Relaxed structures from a DFT study of these cases:
- an O vacancy with 2 N in place of 2 O beside it near the interface of amorphous HfO2 on amorphous InGa3Zn2O8
- an O vacancy near the interface of amorphous HfO2 on amorphous InGa3Zn2O8

They can include metastable forms and reference structures, such as a clean host or a free molecule. Learned potentials proposed many of the starting structures, and made any amorphous part.

A periodic cell (Ga30Hf40In10N2O157Zn20, charge +4), relaxed in r2SCAN:
259
Lattice="11 0 0 0 11 0 0 0 25.96" pbc="T T T"
Ga 0.868 4.922 0.208
O 0.61 1.443 0.484
Ga 1.842 9.392 0.567
O 4.554 5.75 0.748
O 4.419 10.964 0.651
O 0.612 8.044 0.799
O 3.48 8.479 0.927
Zn 4.851 1.875 0.953
O 10.281 5.867 0.979
In 9.689 2.445 1.059
O 7.706 9.977 1.342
O 1.86 5.61 1.67
O 7.242 5.874 1.722
Zn 7.298 0.852 1.786
Zn 7.15 7.977 1.791
In 9.792 9.865 1.883
O 1.011 10.383 1.932
O 3.215 1.99 2.086
Zn 5.757 4.588 2.06
Ga 4.572 9.788 2.116
Ga 1.429 1.342 2.185
O 6.24 2.631 2.16
Zn 2.718 3.868 2.334
Ga 0.502 6.835 2.305
O 9.131 7.833 2.342
O 9.345 0.898 2.51
O 8.922 3.691 2.542
In 3.49 6.829 2.453
O 0.849 3.173 2.585
Ga 8.956 5.558 2.55
O 5.327 8.104 2.825
O 5.823 0.065 3.057
O 1.695 7.89 3.247
O 4.175 4.797 3.308
O 3.354 10.211 3.438
Zn 4.126 1.061 3.645
Zn 7.567 2.904 3.642
O 10.632 5.801 3.596
Ga 1.507 9.72 3.713
O 1.162 0.761 4.047
Ga 0.38 4.173 4.082
O 10.325 9.668 4.078
O 8.191 6.054 4.278
In 10.081 0.834 4.548
In 9.116 7.926 4.512
Ga 6.764 10.634 4.56
O 3.682 6.941 4.701
Ga 5.561 7.832 4.683
O 7.165 8.87 4.743
O 8.037 0.954 5.032
O 10.347 2.982 5.075
Ga 3.676 5.058 5.101
O 3.696 2.046 5.18
O 6.682 3.573 5.158
O 1.839 4.718 5.165
Ga 7.328 5.202 5.622
O 1.72 9.467 5.608
O 5.926 6.373 5.744
In 1.986 1.144 5.942
Ga 2.83 8.065 5.887
O 5.875 0.224 6.072
Zn 5.141 2.806 6.145
O 4.61 8.707 6.305
O 9.858 7.781 6.469
O 10.825 0.294 6.612
Zn 0.024 9.296 6.586
O 4.115 4.446 6.829
Ga 7.466 1.078 6.851
Ga 10.514 3.234 6.879
Zn 1.658 5.243 7.087
Ga 4.741 10.335 7.193
O 1.227 2.6 7.251
O 8.138 5.202 7.308
O 2.111 7.195 7.326
O 10.788 4.949 7.444
Zn 5.635 7.276 7.395
O 3.073 0.122 7.458
O 6.327 2.31 7.643
Ga 9.586 6.369 7.605
O 9.135 2.237 7.654
O 8.287 10.706 7.879
Ga 9.932 0.508 8.273
O 7.193 7.705 8.424
In 7.743 3.591 8.68
Ga 4.331 4.602 8.719
O 0.32 9.733 8.703
O 4.553 6.564 8.838
Ga 2.134 10.231 8.797
O 5.732 10.422 8.753
Zn 2.019 2.258 8.886
Ga 7.408 9.432 8.982
O 2.427 5.24 9.126
Ga 2.802 7.233 9.075
O 3.474 9.062 9.235
Zn 5.489 1.496 9.321
O 10.054 6.887 9.345
O 3.871 2.836 9.375
O 6.074 4.596 9.586
O 2.042 0.548 10.055
O 9.938 0.941 10.12
O 7.203 1.998 10.131
In 6.367 6.645 10.147
Ga 10.7 8.518 10.05
O 8.89 9.315 10.287
O 1.513 7.682 10.399
O 1.099 2.907 10.511
O 8.822 4.15 10.483
Ga 4.663 9.872 10.516
Ga 1.516 4.705 10.596
Ga 9.536 5.843 10.828
O 6.241 8.86 10.753
O 4.796 0.645 10.958
Zn 0.51 0.173 11.108
Ga 8.322 0.929 11.083
In 3.265 2.023 11.335
O 8.109 6.828 11.425
Zn 7.146 3.501 11.514
N 0.075 5.24 11.733
O 5.016 6.636 11.74
In 10.377 2.922 11.809
Ga 7.845 8.779 11.792
O 0.216 9.247 11.916
O 2.882 4.202 11.981
Ga 1.946 8.295 12.146
O 3.679 9.183 12.12
O 7.714 10.717 12.322
O 8.431 2.219 12.54
Ga 4.396 5.14 12.467
O 5.791 3.957 12.732
O 10.971 0.962 12.765
O 2.477 6.671 12.946
Zn 5.354 8.099 12.935
O 2.876 0.964 13.035
Hf 1.254 5.068 13.437
Zn 10.244 10.236 13.433
O 0.806 3.179 13.547
O 7.22 8.336 13.471
Zn 3.458 10.193 13.762
Hf 7.323 0.782 14.106
O 9.793 6.539 14.094
Hf 1.448 1.432 14.317
O 1.998 8.709 14.329
O 4.314 5.382 14.397
N 10.252 5.433 14.365
Zn 7.811 6.894 14.509
O 5.659 2.106 14.709
O 8.799 10.62 14.781
Hf 5.799 4.085 14.869
O 7.624 4.941 14.893
Hf 3.192 7.102 14.885
O 4.835 8.234 14.865
O 0.354 10.767 15.082
O 5.944 10.7 15.241
O 8.39 2.126 15.328
O 1.597 5.734 15.35
O 2.858 2.527 15.489
O 3.002 10.849 15.541
Hf 9.203 3.916 15.825
O 0.188 2.175 15.875
Hf 4.501 1.134 16.111
Hf 9.79 0.783 16.176
O 7.69 7.577 16.342
Hf 1.366 9.473 16.275
Hf 6.104 8.965 16.461
O 10.822 7.938 16.649
O 2.58 7.717 16.743
O 5.629 4.149 16.896
O 10.947 4.358 16.929
Hf 1.759 3.066 17.138
Hf 0.898 6.289 17.251
O 8.416 4.502 17.473
O 5.306 7.288 17.513
O 10.262 10.357 17.538
O 5.889 1.319 17.573
O 7.547 9.823 17.733
Hf 9.094 8.466 17.778
O 9.42 1.91 17.893
O 3.465 2.024 17.881
Hf 6.763 5.836 17.85
O 4.953 9.803 17.947
O 2.17 10.113 17.941
O 2.213 4.861 18.088
Hf 3.621 8.208 18.544
O 0.984 1.877 18.554
Hf 5.28 2.981 18.767
O 8.169 6.943 18.81
Hf 10.069 3.736 18.925
O 10.741 5.807 18.917
O 1.604 7.546 19.024
Hf 6.374 0.049 19.211
Hf 10.052 0.498 19.281
Hf 2.651 0.598 19.345
O 5.977 4.94 19.389
O 10.114 8.47 19.536
O 6.888 2.207 19.757
O 3.79 6.591 19.774
O 4.617 1.002 19.958
O 8.762 4.568 20.121
Hf 1.766 5.674 20.053
O 3.227 9.531 20.142
O 8.336 10.856 20.085
O 0.753 10.873 20.192
O 0.667 3.96 20.342
O 4.211 3.507 20.43
O 9.835 2.162 20.477
Hf 9.452 6.527 20.488
Hf 0.916 8.852 20.593
O 6.128 9.807 20.906
O 2.349 1.702 21.134
Hf 4.744 5.385 21.227
Hf 7.643 3.28 21.322
O 0.408 6.837 21.307
O 8.091 7.738 21.362
Hf 0.533 2.334 21.605
O 2.648 5.607 21.827
Hf 8.074 9.681 21.822
Hf 4.366 9.101 21.906
O 10.284 9.53 21.924
Hf 4.216 2.078 22.019
O 6.654 4.938 21.95
O 5.312 7.23 22.054
O 2.281 8.484 22.166
O 9.135 5.662 22.4
O 4.224 0.024 22.524
O 6.25 2.179 22.475
O 4.274 4.021 22.912
O 8.729 2.849 22.967
Hf 7.248 6.706 22.962
O 0.51 3.525 23.177
Hf 1.647 6.819 23.152
O 0.429 0.983 23.274
O 7.217 8.741 23.499
O 8.675 10.804 23.486
Hf 10.649 10.197 23.764
Hf 9.652 4.447 23.927
O 3.184 1.787 24.035
O 0.323 8.258 23.986
O 4.28 8.972 24.038
Hf 7.131 2.208 24.406
O 3.13 6.395 24.439
O 0.319 5.844 24.534
O 5.825 5.978 24.475
O 6.09 0.346 24.637
Hf 3.948 10.921 24.574
Hf 1.288 2.22 24.727
O 8.547 6.508 24.682
Hf 4.168 4.508 24.815
O 1.941 10.4 25.007
O 8.062 3.915 25.12
Hf 7.503 10.001 25.18
O 5.456 3.025 25.393
Hf 10.195 7.415 25.44
Hf 4.673 7.496 25.375
O 9.604 9.448 25.52
O 10.694 3.547 25.558
O 2.356 3.86 25.562
Zn 7.232 5.5 25.823
O 8.202 1.257 25.893
O 6.357 8.38 25.951

A periodic cell (Ga30Hf40In10N2O157Zn20, charge +4, net moment 2 μB), relaxed in r2SCAN:
259
Lattice="11 0 0 0 11 0 0 0 25.96" pbc="T T T"
Ga 0.879 4.912 0.196
O 0.616 1.426 0.484
Ga 1.85 9.384 0.564
O 4.432 10.95 0.648
O 4.558 5.738 0.741
O 0.617 8.036 0.787
Zn 4.858 1.863 0.946
O 3.488 8.466 0.921
O 10.286 5.861 0.969
In 9.699 2.435 1.059
O 7.714 9.958 1.341
O 1.862 5.597 1.665
O 7.251 5.864 1.715
Zn 7.306 0.838 1.78
Zn 7.155 7.963 1.79
In 9.8 9.849 1.884
O 1.018 10.367 1.938
Zn 5.759 4.578 2.043
O 3.221 1.974 2.083
Ga 4.578 9.775 2.112
Ga 1.435 1.325 2.185
O 6.241 2.622 2.16
Zn 2.721 3.854 2.32
Ga 0.501 6.825 2.295
In 3.492 6.815 2.445
O 9.139 7.818 2.352
O 9.354 0.882 2.507
O 8.927 3.678 2.548
Ga 8.96 5.547 2.549
O 0.852 3.154 2.583
O 5.329 8.088 2.825
O 5.831 0.053 3.051
O 1.699 7.877 3.234
O 4.179 4.782 3.302
O 3.365 10.199 3.441
Zn 4.133 1.052 3.644
Zn 7.561 2.897 3.641
O 10.637 5.788 3.59
Ga 1.523 9.704 3.718
O 1.173 0.745 4.054
Ga 0.383 4.16 4.074
O 10.322 9.657 4.089
O 8.194 6.04 4.283
In 10.085 0.822 4.543
In 9.114 7.914 4.519
Ga 6.767 10.62 4.556
O 3.676 6.92 4.701
Ga 5.556 7.814 4.682
O 7.16 8.855 4.752
O 8.037 0.948 5.022
O 10.362 2.967 5.079
Ga 3.675 5.038 5.094
O 3.699 2.055 5.171
O 6.694 3.555 5.177
O 1.841 4.692 5.161
Ga 7.335 5.191 5.631
O 1.716 9.428 5.609
O 5.917 6.347 5.742
In 1.986 1.173 5.944
Ga 2.823 8.029 5.899
O 5.867 0.225 6.059
Zn 5.137 2.808 6.151
O 4.603 8.69 6.3
O 9.85 7.771 6.482
O 10.833 0.298 6.606
Zn 0.019 9.291 6.572
Ga 7.459 1.086 6.835
Ga 10.511 3.228 6.882
O 4.078 4.434 6.851
Zn 1.68 5.196 7.094
Ga 4.733 10.326 7.171
O 1.231 2.61 7.278
O 8.145 5.191 7.319
O 2.118 7.148 7.34
O 3.067 0.115 7.44
Zn 5.609 7.255 7.388
O 10.801 4.938 7.455
O 9.127 2.233 7.649
Ga 9.6 6.355 7.619
O 6.317 2.305 7.653
O 8.277 10.703 7.849
Ga 9.926 0.492 8.257
O 7.157 7.697 8.423
In 7.745 3.579 8.69
Ga 4.323 4.591 8.743
O 0.319 9.722 8.683
O 5.715 10.412 8.737
O 4.541 6.546 8.84
Ga 2.128 10.227 8.781
Zn 1.987 2.265 8.931
Ga 7.397 9.428 8.95
Ga 2.785 7.216 9.099
O 2.426 5.228 9.199
O 3.46 9.048 9.228
Zn 5.49 1.468 9.317
O 3.863 2.833 9.42
O 10.047 6.862 9.369
O 6.073 4.58 9.605
O 2.062 0.541 10.05
Ga 10.693 8.519 10.04
O 9.955 0.928 10.093
O 7.21 1.954 10.131
In 6.343 6.647 10.147
O 8.87 9.291 10.229
O 1.492 7.679 10.412
O 8.789 4.134 10.518
Ga 4.64 9.864 10.508
O 1.094 2.895 10.577
Ga 1.473 4.703 10.642
O 6.232 8.883 10.771
Ga 9.51 5.83 10.854
O 4.826 0.627 10.975
Zn 0.52 0.195 11.104
Ga 8.361 0.915 11.072
In 3.29 2.001 11.352
O 8.079 6.824 11.428
Zn 7.066 3.475 11.498
O 4.95 6.637 11.708
N 0.028 5.199 11.79
Ga 7.859 8.766 11.768
In 10.336 2.962 11.887
O 0.182 9.287 11.881
O 2.777 4.201 12.127
O 3.643 9.203 12.112
Ga 1.898 8.329 12.163
O 8.046 10.662 12.394
Ga 4.341 5.153 12.472
O 8.353 2.204 12.556
O 10.998 1.046 12.744
O 5.678 3.904 12.7
Zn 5.302 8.125 12.89
O 2.395 6.692 12.963
O 2.899 0.997 13.066
O 7.152 8.381 13.431
Zn 10.095 10.336 13.365
Hf 1.244 5.042 13.489
Zn 3.472 10.206 13.784
O 0.551 3.238 13.855
Hf 7.386 0.864 14.142
O 9.758 6.824 14.051
Hf 1.442 1.435 14.344
O 1.992 8.752 14.315
O 4.333 5.465 14.373
N 10.181 5.755 14.492
Zn 7.699 6.943 14.46
O 5.766 2.14 14.741
O 7.561 5.008 14.805
O 4.811 8.29 14.844
Hf 5.755 4.122 14.864
Hf 3.172 7.148 14.876
O 8.716 10.66 14.936
O 0.279 10.729 14.976
O 5.903 10.732 15.202
O 8.563 2.228 15.295
O 1.688 5.706 15.368
O 2.971 2.609 15.45
O 2.932 10.93 15.531
Hf 9.198 4.082 15.739
Hf 4.517 1.155 16.088
O 0.493 1.899 16.119
Hf 9.832 0.803 16.229
O 7.677 7.596 16.313
Hf 1.327 9.517 16.262
Hf 6.101 9.006 16.434
O 2.551 7.763 16.727
O 10.822 7.95 16.651
O 5.618 4.178 16.882
O 10.96 4.283 16.867
Hf 1.853 3.065 17.151
Hf 0.894 6.287 17.209
O 8.393 4.544 17.392
O 5.293 7.322 17.484
O 5.914 1.337 17.559
O 10.287 10.355 17.555
O 7.54 9.826 17.742
Hf 6.743 5.868 17.829
Hf 9.091 8.47 17.762
O 9.448 1.885 17.938
O 3.494 1.998 17.873
O 4.939 9.838 17.912
O 2.152 10.142 17.935
O 2.21 4.891 18.094
Hf 3.607 8.238 18.525
O 1.039 1.994 18.69
Hf 5.311 2.987 18.764
O 8.165 6.946 18.79
Hf 10.142 3.705 18.902
O 10.741 5.794 18.863
O 1.598 7.559 19.012
Hf 6.37 0.051 19.203
Hf 10.042 0.478 19.33
Hf 2.649 0.614 19.353
O 5.97 4.958 19.366
O 10.105 8.468 19.526
O 6.904 2.213 19.758
O 3.797 6.621 19.764
O 4.631 1.003 19.956
Hf 1.771 5.697 20.035
O 8.776 4.536 20.051
O 3.232 9.541 20.132
O 8.32 10.854 20.1
O 0.763 10.874 20.202
O 4.222 3.502 20.414
O 0.644 4.011 20.389
O 9.843 2.153 20.506
Hf 9.454 6.493 20.455
Hf 0.91 8.848 20.581
O 6.127 9.78 20.887
O 2.377 1.69 21.167
Hf 4.749 5.384 21.203
Hf 7.694 3.275 21.317
O 0.4 6.838 21.29
O 8.113 7.709 21.36
Hf 0.564 2.342 21.597
O 2.659 5.609 21.808
Hf 8.067 9.654 21.82
O 6.662 4.923 21.92
Hf 4.369 9.089 21.893
O 10.276 9.534 21.908
Hf 4.247 2.071 22.014
O 5.323 7.216 22.051
O 2.284 8.475 22.149
O 9.134 5.597 22.361
O 4.247 0.011 22.52
O 6.279 2.173 22.468
O 4.285 4.015 22.898
Hf 7.253 6.677 22.945
O 8.746 2.826 22.983
Hf 1.657 6.81 23.138
O 0.533 3.511 23.187
O 0.433 0.974 23.27
O 7.22 8.717 23.495
O 8.669 10.788 23.481
Hf 10.643 10.194 23.75
Hf 9.665 4.431 23.925
O 3.205 1.777 24.04
O 0.327 8.254 23.968
O 4.283 8.956 24.03
Hf 7.148 2.193 24.402
O 3.137 6.381 24.427
O 0.332 5.836 24.523
O 5.836 5.961 24.47
O 6.101 0.333 24.636
Hf 3.962 10.908 24.568
Hf 1.302 2.199 24.726
O 8.569 6.48 24.652
Hf 4.177 4.489 24.802
O 1.955 10.398 25.009
O 8.075 3.901 25.125
Hf 7.506 9.981 25.176
O 5.468 3.014 25.389
Hf 10.205 7.406 25.422
Hf 4.679 7.48 25.364
O 9.606 9.433 25.511
O 10.707 3.534 25.559
O 2.368 3.846 25.563
Zn 7.247 5.491 25.814
O 8.211 1.242 25.897
O 6.364 8.361 25.948

A periodic cell (Ga30Hf40In10N2O157Zn20, charge +4), relaxed in HSE06:
259
Lattice="11 0 0 0 11 0 0 0 25.96" pbc="T T T"
Ga 0.867 4.929 0.192
O 0.607 1.45 0.496
Ga 1.837 9.395 0.577
O 4.549 5.761 0.747
O 4.434 10.962 0.651
O 0.601 8.055 0.8
O 3.476 8.482 0.925
Zn 4.847 1.879 0.955
O 10.281 5.88 0.967
In 9.695 2.437 1.06
O 7.724 9.974 1.328
O 1.855 5.61 1.653
O 7.244 5.866 1.72
Zn 7.304 0.844 1.776
Zn 7.147 7.974 1.788
In 9.786 9.859 1.897
O 0.998 10.382 1.941
O 3.207 1.982 2.085
Zn 5.751 4.59 2.062
Ga 4.568 9.787 2.114
Ga 1.425 1.337 2.195
O 6.241 2.628 2.161
Zn 2.706 3.864 2.322
Ga 0.503 6.83 2.292
In 3.484 6.826 2.441
O 9.122 7.832 2.355
O 9.347 0.894 2.515
O 8.934 3.694 2.526
Ga 8.96 5.562 2.546
O 0.857 3.159 2.604
O 5.311 8.103 2.824
O 5.825 0.056 3.054
O 1.704 7.886 3.219
O 4.156 4.796 3.301
O 3.347 10.213 3.427
Zn 4.122 1.058 3.639
Zn 7.576 2.915 3.627
O 10.641 5.79 3.575
Ga 1.512 9.71 3.707
O 1.155 0.748 4.062
Ga 0.365 4.163 4.08
O 10.301 9.662 4.076
O 8.213 6.044 4.283
In 9.092 7.928 4.513
In 10.076 0.815 4.551
Ga 6.761 10.631 4.556
O 3.674 6.928 4.694
Ga 5.548 7.832 4.677
O 7.151 8.867 4.728
O 8.039 0.931 5.042
O 10.343 2.964 5.071
O 6.691 3.578 5.146
Ga 3.651 5.053 5.089
O 3.702 2.032 5.186
O 1.825 4.698 5.167
Ga 7.326 5.205 5.617
O 1.695 9.423 5.587
O 5.936 6.385 5.732
In 1.985 1.168 5.933
Ga 2.823 8.049 5.876
O 5.869 0.215 6.064
Zn 5.15 2.818 6.134
O 4.596 8.699 6.29
O 9.834 7.766 6.463
O 10.797 0.28 6.614
Zn 0.008 9.284 6.577
Ga 7.452 1.067 6.847
O 4.12 4.451 6.813
Ga 10.492 3.218 6.872
Zn 1.627 5.245 7.077
Ga 4.727 10.329 7.17
O 1.196 2.573 7.254
O 8.125 5.191 7.304
O 2.11 7.177 7.312
O 3.048 0.089 7.417
O 10.766 4.934 7.427
Zn 5.615 7.261 7.39
O 6.323 2.3 7.641
Ga 9.572 6.354 7.599
O 9.115 2.234 7.654
O 8.258 10.703 7.887
Ga 9.901 0.505 8.259
O 7.159 7.698 8.435
In 7.721 3.589 8.68
Ga 4.315 4.598 8.707
O 0.317 9.704 8.691
O 5.705 10.401 8.733
O 4.531 6.555 8.835
Ga 2.118 10.223 8.771
Zn 2.003 2.267 8.887
Ga 7.384 9.421 8.979
O 2.409 5.219 9.125
Ga 2.785 7.216 9.057
O 3.44 9.05 9.239
Zn 5.482 1.494 9.32
O 10.037 6.867 9.341
O 3.853 2.841 9.381
O 6.055 4.605 9.562
O 2.025 0.541 10.02
Ga 10.683 8.503 10.027
O 9.922 0.92 10.1
O 7.183 2.007 10.148
In 6.351 6.638 10.145
O 8.878 9.295 10.276
O 1.492 7.641 10.372
O 8.794 4.153 10.462
Ga 4.644 9.862 10.492
O 1.126 2.884 10.556
Ga 1.517 4.693 10.607
O 6.226 8.867 10.748
Ga 9.52 5.822 10.82
O 4.758 0.63 10.923
Zn 0.49 0.173 11.077
Ga 8.327 0.954 11.079
In 3.235 1.995 11.314
O 8.096 6.824 11.405
Zn 7.158 3.512 11.526
N 0.052 5.184 11.737
O 4.997 6.631 11.73
Ga 7.832 8.781 11.773
In 10.411 2.931 11.871
O 0.234 9.245 11.886
O 2.862 4.223 12.009
Ga 1.949 8.289 12.078
O 3.653 9.184 12.107
O 7.733 10.738 12.32
O 8.472 2.232 12.531
Ga 4.397 5.135 12.468
O 5.799 3.973 12.747
O 0.043 0.978 12.759
Zn 5.342 8.101 12.921
O 2.424 6.71 12.958
O 2.941 0.996 13.053
Hf 1.256 5.07 13.449
O 7.207 8.348 13.443
Zn 10.293 10.256 13.429
O 0.774 3.196 13.66
Zn 3.444 10.187 13.767
Hf 7.363 0.791 14.113
O 9.777 6.571 14.068
Hf 1.508 1.433 14.345
O 4.291 5.403 14.382
N 10.231 5.487 14.357
O 2.012 8.741 14.384
Zn 7.789 6.934 14.516
O 5.731 2.125 14.733
O 8.828 10.643 14.788
Hf 5.764 4.105 14.884
O 7.582 4.979 14.912
Hf 3.176 7.128 14.889
O 4.831 8.248 14.862
O 0.368 10.755 15.062
O 5.965 10.715 15.242
O 8.489 2.156 15.307
O 1.594 5.755 15.347
O 2.946 2.574 15.491
O 2.991 10.91 15.54
Hf 9.159 3.978 15.833
O 0.359 2.066 15.983
Hf 4.53 1.15 16.11
Hf 9.842 0.794 16.181
O 7.693 7.599 16.348
Hf 1.366 9.476 16.289
Hf 6.104 8.979 16.47
O 10.825 7.941 16.664
O 2.576 7.712 16.758
O 5.617 4.165 16.91
O 10.934 4.341 16.901
Hf 1.809 3.053 17.155
Hf 0.899 6.283 17.247
O 8.391 4.51 17.49
O 5.31 7.302 17.52
O 10.271 10.358 17.54
O 5.904 1.327 17.586
O 7.545 9.821 17.747
Hf 9.095 8.47 17.788
O 9.459 1.909 17.895
O 3.483 2.008 17.886
Hf 6.749 5.842 17.87
O 2.195 10.106 17.948
O 4.96 9.809 17.951
O 2.199 4.867 18.092
O 1.022 1.905 18.615
Hf 3.619 8.215 18.552
Hf 5.291 2.973 18.786
O 8.173 6.942 18.811
Hf 10.103 3.728 18.929
O 10.75 5.796 18.914
O 1.605 7.547 19.033
Hf 6.381 0.048 19.218
Hf 10.065 0.5 19.29
Hf 2.659 0.596 19.357
O 5.981 4.93 19.402
O 10.115 8.46 19.542
O 6.896 2.205 19.776
O 3.787 6.582 19.77
O 4.627 1.008 19.963
O 8.784 4.553 20.119
Hf 1.768 5.682 20.055
O 3.247 9.529 20.149
O 8.348 10.853 20.085
O 0.764 10.861 20.187
O 4.217 3.505 20.439
O 0.67 3.971 20.365
O 9.863 2.154 20.48
Hf 9.454 6.518 20.485
Hf 0.912 8.846 20.598
O 6.142 9.811 20.911
O 2.362 1.689 21.154
Hf 4.737 5.386 21.233
Hf 7.641 3.299 21.329
O 0.409 6.836 21.31
O 8.104 7.733 21.369
Hf 0.552 2.335 21.608
O 2.65 5.614 21.828
Hf 8.082 9.676 21.82
Hf 4.377 9.106 21.911
O 10.291 9.532 21.924
Hf 4.225 2.077 22.028
O 6.647 4.948 21.953
O 5.314 7.234 22.048
O 2.287 8.483 22.159
O 9.124 5.65 22.396
O 4.239 0.026 22.535
O 6.254 2.196 22.487
O 4.269 4.021 22.914
O 8.725 2.853 22.965
Hf 7.246 6.709 22.959
O 0.51 3.514 23.188
Hf 1.655 6.828 23.15
O 0.433 0.984 23.284
O 7.216 8.745 23.492
O 8.681 10.792 23.484
Hf 10.651 10.198 23.762
Hf 9.657 4.442 23.922
O 3.185 1.782 24.045
O 0.337 8.265 23.987
O 4.278 8.974 24.039
Hf 7.127 2.22 24.412
O 3.133 6.399 24.441
O 0.321 5.848 24.524
O 5.822 5.987 24.478
O 6.102 0.353 24.646
Hf 3.954 10.92 24.581
Hf 1.29 2.22 24.736
O 8.553 6.521 24.672
Hf 4.167 4.517 24.811
O 1.953 10.409 25.027
O 8.062 3.927 25.104
Hf 7.509 9.997 25.171
O 5.452 3.038 25.398
Hf 10.201 7.418 25.429
Hf 4.673 7.501 25.378
O 9.607 9.444 25.509
O 10.694 3.55 25.565
O 2.356 3.864 25.558
Zn 7.245 5.512 25.815
O 8.208 1.278 25.897
O 6.356 8.383 25.95
